Relaxed point defects in Pb2O3 (P21/c)

Each is one defect in a periodic cell, named by the atoms that it adds and removes. Nearby atoms may have rearranged, and its site needn't be the most stable one. Unless it was free, the lattice is the bulk crystal's, which may come from another functional.

One interstitial H atom (HO48Pb32, charge +1), loosely relaxed in r2SCAN+rVV10:
81
Lattice="10.0829 0 5.753 1.4654 10.1965 -5.7982 -1.4654 10.1965 5.7982" pbc="T T T"
O 1.921 10.929 -4.582
H 2.178 10.342 -3.815
Pb 2.295 7.604 -3.526
Pb 2.325 12.889 -3.459
O 2.643 9.493 -2.453
O 2.84 14.451 -2.12
Pb 4.709 10.172 -2.013
O 1.13 6.794 -1.902
O 1.135 11.914 -1.914
Pb 1.562 10.188 -0.65
Pb 1.572 5.085 -0.635
Pb 1.582 15.312 -0.6
O 3.604 5.812 -0.194
O 3.583 10.908 -0.237
O 3.601 16.108 -0.161
O 7.871 9.422 0.138
Pb 9.893 10.131 0.543
O 2.055 8.53 0.65
O 1.989 3.408 0.677
O 2.062 13.681 0.739
O 2.04 18.763 0.734
Pb 3.994 2.568 0.922
Pb 4.041 7.65 0.931
Pb 4.023 12.738 0.923
O 0.397 5.949 0.981
O 0.394 11.078 0.967
O 0.373 16.164 0.979
Pb 4.032 17.905 1.006
Pb 6.792 5.095 1.926
O 10.405 8.513 1.854
Pb 6.761 10.222 1.917
O 10.437 13.642 1.866
Pb 6.788 15.305 1.887
O 8.772 6.005 2.109
O 8.759 11.113 2.09
Pb 0.856 7.642 2.24
Pb 0.853 12.741 2.274
O 2.868 1.846 2.708
O 2.887 6.9 2.678
O 2.874 11.967 2.677
O 2.852 17.135 2.757
O 7.22 3.27 3.082
O 7.2 8.403 3.057
O 7.219 13.501 3.054
O 7.237 18.626 3.072
Pb 9.225 7.634 3.457
Pb 9.24 12.733 3.461
O 1.356 9.252 3.583
O 1.311 14.366 3.623
Pb 3.325 10.167 3.845
Pb 3.291 15.264 3.843
Pb 3.354 5.156 3.928
O -0.332 6.775 3.871
O -0.336 11.842 3.913
O 9.687 4.225 4.748
Pb 6.088 2.476 4.835
Pb 6.052 7.635 4.81
O 9.686 9.316 4.754
Pb 6.051 12.706 4.786
O 9.703 14.413 4.764
Pb 6.047 17.787 4.765
O 8.034 6.733 5.011
O 8.037 11.822 5.007
O 8.042 16.929 5.017
O 8.111 1.628 5.074
Pb 0.138 10.126 5.118
O 2.128 10.915 5.591
O 6.485 4.318 5.953
O 6.481 9.451 5.957
O 6.467 14.515 5.963
Pb 8.499 5.107 6.346
Pb 8.49 15.277 6.346
Pb 8.508 10.207 6.364
O 8.976 8.545 7.681
Pb 5.326 10.234 7.7
O 8.976 13.621 7.676
O 7.297 6.022 7.89
O 7.315 11.111 7.924
Pb 7.781 7.623 9.255
Pb 7.786 12.733 9.262
O 8.24 9.311 10.598

One interstitial H atom (HO48Pb32, charge -1), loosely relaxed in r2SCAN+rVV10:
81
Lattice="10.0829 0 5.753 1.4654 10.1965 -5.7982 -1.4654 10.1965 5.7982" pbc="T T T"
O 1.84 11.113 -4.834
Pb 2.311 7.67 -3.518
Pb 2.325 12.752 -3.499
O 2.782 9.293 -2.169
O 2.808 14.348 -2.113
O 1.124 6.749 -1.938
Pb 4.776 10.164 -1.93
O 1.116 11.847 -1.928
Pb 1.582 5.106 -0.607
Pb 1.582 10.199 -0.61
Pb 1.584 15.294 -0.602
O 3.617 5.893 -0.213
O 3.612 10.983 -0.209
O 3.619 16.08 -0.199
O 7.937 9.42 0.186
Pb 9.965 10.208 0.573
O 2.061 18.782 0.746
O 2.054 3.526 0.782
O 2.078 8.601 0.759
O 2.077 13.704 0.785
Pb 4.059 2.608 0.95
O 0.377 11.134 0.947
O 0.384 6.034 0.951
Pb 4.048 7.679 0.98
Pb 4.046 12.777 0.978
O 0.384 16.215 0.969
Pb 4.047 17.887 0.965
Pb 6.766 5.123 1.906
O 10.426 8.551 1.893
Pb 6.783 10.236 1.917
O 10.457 13.682 1.914
Pb 6.783 15.352 1.852
O 8.744 6.036 2.123
O 8.769 11.125 2.115
Pb 0.848 7.674 2.288
Pb 0.85 12.756 2.295
O 2.905 1.775 2.684
O 2.874 6.876 2.694
O 2.886 11.976 2.709
O 2.874 17.094 2.691
O 7.259 13.567 2.999
O 7.184 3.307 3.059
O 7.204 8.432 3.089
O 7.212 18.614 3.099
Pb 9.237 7.649 3.477
Pb 9.234 12.753 3.472
O 1.341 9.274 3.661
O 1.333 14.357 3.67
Pb 3.312 5.075 3.87
O -0.351 6.728 3.85
Pb 3.312 10.2 3.926
O -0.36 11.841 3.859
Pb 3.31 15.287 3.854
Pb 5.989 12.767 4.731
Pb 6.035 2.518 4.798
O 9.699 4.201 4.783
Pb 6.05 7.617 4.816
O 9.708 9.29 4.802
O 9.71 14.368 4.834
Pb 6.045 17.815 4.801
O 8.023 1.637 5.026
O 8.034 6.727 5.015
O 7.946 11.791 4.961
O 8.016 16.879 5.001
Pb 0.101 10.195 5.185
O 2.093 11.008 5.597
O 6.474 4.353 5.913
O 6.468 9.378 6.028
O 6.446 14.513 5.975
H 4.761 11.759 6.237
Pb 8.51 5.104 6.365
Pb 8.488 10.22 6.365
Pb 8.493 15.303 6.383
O 8.982 8.591 7.714
Pb 5.293 10.271 7.698
O 8.958 13.644 7.69
O 7.299 6.038 7.884
O 7.287 11.117 7.938
Pb 7.766 7.64 9.266
Pb 7.758 12.744 9.271
O 8.234 9.281 10.613

One interstitial H atom (HO48Pb32, atomic moments summing to 0.7 μB), relaxed in r2SCAN+rVV10:
81
Lattice="10.0829 0 5.753 1.4654 10.1965 -5.7982 -1.4654 10.1965 5.7982" pbc="T T T"
O 1.846 11.109 -4.831
Pb 2.308 7.671 -3.516
Pb 2.308 12.755 -3.502
O 2.781 9.284 -2.158
O 2.793 14.348 -2.121
O 1.12 6.755 -1.938
Pb 4.766 10.174 -1.941
O 1.117 11.846 -1.926
Pb 1.574 5.109 -0.611
Pb 1.58 10.193 -0.607
Pb 1.579 15.29 -0.605
O 3.603 5.885 -0.213
O 3.604 10.976 -0.211
O 3.606 16.076 -0.206
O 7.943 9.435 0.183
Pb 9.968 10.213 0.58
O 2.055 18.785 0.749
O 2.03 3.517 0.771
O 2.063 8.595 0.763
O 2.064 13.701 0.779
Pb 4.013 2.611 0.952
O 0.381 6.025 0.959
Pb 4.036 7.679 0.973
O 0.377 11.125 0.953
Pb 4.036 12.776 0.969
O 0.386 16.209 0.968
Pb 4.034 17.883 0.96
Pb 6.777 5.121 1.911
O 10.424 8.551 1.891
Pb 6.785 10.235 1.919
O 10.437 13.669 1.909
Pb 6.785 15.359 1.872
O 8.752 6.037 2.111
O 8.766 11.136 2.118
Pb 0.848 7.664 2.294
Pb 0.843 12.761 2.292
O 2.876 1.786 2.687
O 2.867 6.874 2.692
O 2.871 11.978 2.699
O 2.868 17.088 2.691
O 7.243 13.547 3.021
O 7.204 3.307 3.064
O 7.214 8.426 3.08
O 7.21 18.603 3.089
Pb 9.239 7.647 3.477
Pb 9.245 12.743 3.479
O 1.332 9.265 3.664
O 1.321 14.358 3.668
Pb 3.299 5.07 3.864
O -0.35 6.734 3.861
Pb 3.3 10.189 3.892
O -0.353 11.846 3.863
Pb 3.295 15.278 3.854
Pb 6.049 2.522 4.806
O 9.696 4.207 4.788
Pb 6.055 7.621 4.81
O 9.702 9.297 4.803
Pb 6.05 12.774 4.751
O 9.699 14.378 4.82
Pb 6.047 17.821 4.818
O 8.032 1.632 5.022
O 8.033 6.72 5.007
O 7.983 11.796 4.98
O 8.022 16.894 5
Pb 0.104 10.194 5.184
O 2.108 10.998 5.593
O 6.48 4.35 5.946
O 6.49 9.398 6.008
O 6.468 14.529 5.968
H 4.81 11.813 6.195
Pb 8.51 5.111 6.372
Pb 8.504 10.21 6.375
Pb 8.507 15.314 6.385
O 8.978 8.573 7.715
Pb 5.328 10.231 7.712
O 8.958 13.65 7.692
O 7.298 6.05 7.893
O 7.302 11.125 7.925
Pb 7.776 7.641 9.276
Pb 7.771 12.745 9.277
O 8.23 9.289 10.606
